Relaxed surfaces of TiGeTe6 (C2/m)

Miller indices refer to the conventional cell with roughly a = 14.8 Å, b = 3.9 Å, c = 17.8 Å, beta = 104.6°. A slab's termination, or an adsorbate's site, needn't be the most stable one. Unless it was free, the lattice is the bulk crystal's, which may come from another functional.

A (100) slab (4 Ge, 24 Te and 4 Ti atoms), relaxed in r2SCAN+rVV10:
32
Lattice="3.9159 0 0 0 17.6309 0 0 0 26.1543" pbc="T T F"
Te 0 2.316 7.33
Te 1.958 17.488 7.379
Te 0 5.872 7.889
Te 1.958 9.203 7.955
Te 0 15.537 8.277
Te 1.958 11.918 8.691
Ge 1.958 4.506 9.188
Ti 1.958 1.858 9.398
Ti 0 10.217 9.829
Ge 0 7.575 10.036
Te 0 0.151 10.528
Te 1.958 14.174 10.946
Te 0 2.861 11.285
Te 1.958 6.207 11.333
Te 0 12.219 11.84
Te 1.958 9.767 11.905
Te 1.958 0.489 14.249
Te 0 15.668 14.314
Te 1.958 4.049 14.821
Te 0 7.395 14.869
Te 1.958 13.713 15.208
Te 0 10.105 15.626
Ge 0 2.681 16.119
Ti 0 0.039 16.326
Ti 1.958 8.397 16.756
Ge 1.958 5.75 16.966
Te 1.958 15.969 17.463
Te 0 12.35 17.877
Te 1.958 1.053 18.199
Te 0 4.384 18.265
Te 0 7.94 18.824
Te 1.958 10.399 18.775

A (40-1) slab (6 Ge, 36 Te and 6 Ti atoms), relaxed in r2SCAN+rVV10:
48
Lattice="3.9159 0 0 1.9579 34.1235 0 0 0 26.4134" pbc="T T F"
Te 3.916 11.269 7.409
Te 3.916 14.094 7.605
Te 1.958 7.997 7.98
Te 1.958 4.408 8.099
Te 3.917 1.998 8.609
Ti 1.958 12.634 9.033
Te 3.917 16.72 9.372
Ge 3.916 6.902 9.513
Te 1.959 0.241 9.85
Ge 1.958 10.08 9.756
Ti 3.916 4.341 10.217
Te 1.958 14.991 10.619
Te 1.958 28 10.871
Te 1.958 30.811 10.979
Te 3.916 12.611 11.164
Te 3.916 8.98 11.292
Te 1.958 2.877 11.648
Te 3.916 24.732 11.568
Te 3.916 21.132 11.818
Te 1.958 5.676 11.884
Te 1.958 18.76 12.441
Ti 3.916 29.408 12.467
Te 1.957 33.521 12.663
Ge 1.958 23.693 13.141
Ge 3.916 26.878 13.272
Te 3.917 17.051 13.75
Ti 1.958 21.163 13.946
Te 3.916 31.811 13.972
Te 1.958 10.772 14.529
Te 1.958 29.439 14.595
Te 1.957 13.57 14.766
Te 1.958 25.839 14.846
Te 3.916 7.468 15.121
Te 3.915 3.837 15.249
Te 3.916 19.76 15.434
Te 3.916 22.571 15.542
Te 1.957 1.457 15.794
Ti 3.916 12.107 16.196
Te 1.956 16.207 16.564
Ge 1.958 6.368 16.658
Ge 3.916 9.546 16.9
Te 1.957 33.851 17.041
Ti 1.958 3.814 17.38
Te 3.915 14.449 17.804
Te 1.958 12.04 18.314
Te 1.958 8.451 18.434
Te 3.916 2.354 18.809
Te 3.916 5.178 19.005

A (20-1) slab (4 Ge, 24 Te and 4 Ti atoms), relaxed in r2SCAN+rVV10:
32
Lattice="3.9159 0 0 1.9579 17.2302 0 0 0 28.1753" pbc="T T F"
Te 3.916 13.632 7.323
Te 3.916 10.836 7.755
Te 3.916 16.588 8.474
Te 1.958 7.766 9.046
Ti 1.958 12.525 9.039
Te 1.958 4.287 9.964
Te 1.958 15.172 10.066
Ge 1.958 10.195 10.311
Ge 3.916 7.043 10.788
Te 3.916 2.073 11.007
Te 3.916 12.971 11.122
Ti 3.916 4.707 12.053
Te 3.916 9.466 12.054
Te 1.958 0.635 12.612
Te 1.958 6.384 13.368
Te 1.958 3.594 13.767
Te 1.958 14.712 14.408
Te 1.958 11.922 14.807
Te 3.916 0.441 15.564
Te 3.916 8.84 16.122
Ti 3.916 13.599 16.123
Te 3.916 5.335 17.054
Te 3.916 16.233 17.168
Ge 3.916 11.263 17.387
Ge 1.958 8.111 17.864
Te 1.958 3.134 18.11
Te 1.958 14.019 18.211
Ti 1.958 5.781 19.137
Te 1.958 10.54 19.129
Te 3.916 1.718 19.702
Te 3.916 7.47 20.421
Te 3.916 4.674 20.853

A (201) slab (4 Ge, 24 Te and 4 Ti atoms), relaxed in r2SCAN+rVV10:
32
Lattice="3.9159 0 0 1.9579 20.6617 0 0 0 28.8956" pbc="T T F"
Te 3.916 1.013 7.466
Te 3.916 19.559 7.749
Te 1.958 3.37 8.128
Te 1.958 6.636 9.766
Ti 3.916 2.332 9.981
Te 1.958 0.367 10.532
Ge 3.916 4.926 10.571
Te 3.916 9.814 10.905
Te 1.958 2.743 12.07
Ge 1.958 7.575 12.342
Te 3.916 12.12 12.488
Ti 1.958 10.14 13.015
Te 3.916 5.869 13.137
Te 3.916 17.814 13.317
Te 1.958 15.675 13.5
Te 1.958 20.167 14.091
Te 3.916 9.025 14.805
Te 3.916 13.517 15.396
Te 1.958 11.378 15.579
Te 3.916 2.662 15.759
Ti 3.916 19.052 15.881
Te 1.958 17.072 16.408
Ge 1.958 0.955 16.553
Te 1.958 5.788 16.825
Te 1.958 19.378 17.99
Ge 3.916 3.604 18.325
Te 1.958 8.163 18.364
Ti 3.916 6.198 18.914
Te 1.958 1.895 19.13
Te 1.958 5.16 20.767
Te 1.958 9.633 21.147
Te 3.916 7.518 21.43

A (10-1) slab (4 Ge, 24 Te and 4 Ti atoms), relaxed in r2SCAN+rVV10:
32
Lattice="3.9159 0 0 0 19.6213 0 0 0 30.5054" pbc="T T F"
Te 0 11.593 7.377
Te 0 14.783 7.453
Te 0 9.124 8.734
Ti 1.958 11.151 9.372
Te 1.958 13.998 9.426
Te 1.958 6.685 11.049
Te 0 12.271 11.169
Ge 1.958 9.403 11.367
Ge 0 6.628 12.938
Te 1.958 3.74 13.2
Te 0 9.34 13.252
Te 1.958 15.117 13.532
Te 1.958 18.273 13.514
Te 1.958 12.656 14.94
Te 0 2.087 14.987
Ti 0 4.924 14.979
Ti 0 14.698 15.527
Te 0 17.535 15.519
Te 1.958 6.965 15.566
Te 1.958 1.349 16.992
Te 1.958 4.504 16.973
Te 0 10.282 17.254
Te 1.958 15.881 17.306
Ge 0 12.993 17.567
Ge 1.958 10.218 19.139
Te 0 7.35 19.337
Te 1.958 12.937 19.456
Te 1.958 5.624 21.079
Ti 1.958 8.471 21.133
Te 0 10.497 21.771
Te 0 4.838 23.052
Te 0 8.028 23.129

A (001) slab (2 Ge, 12 Te and 2 Ti atoms), relaxed in r2SCAN+rVV10:
16
Lattice="3.9159 0 0 -1.9579 7.1445 0 0 0 31.0943" pbc="T T F"
Te 0 0.481 7.353
Te 1.958 1.838 8.993
Te 1.958 6.031 10.09
Te 0 2.523 11.346
Ti 1.958 0.403 11.454
Te 1.958 6.001 12.916
Ge 1.958 1.301 13.952
Te 0 2.911 14.939
Te 0 6.828 16.155
Ge 0 1.293 17.142
Te 1.958 3.738 18.178
Ti 0 2.191 19.64
Te 1.958 0.072 19.749
Te 1.958 3.708 21.005
Te 0 0.757 22.101
Te 1.958 2.113 23.741
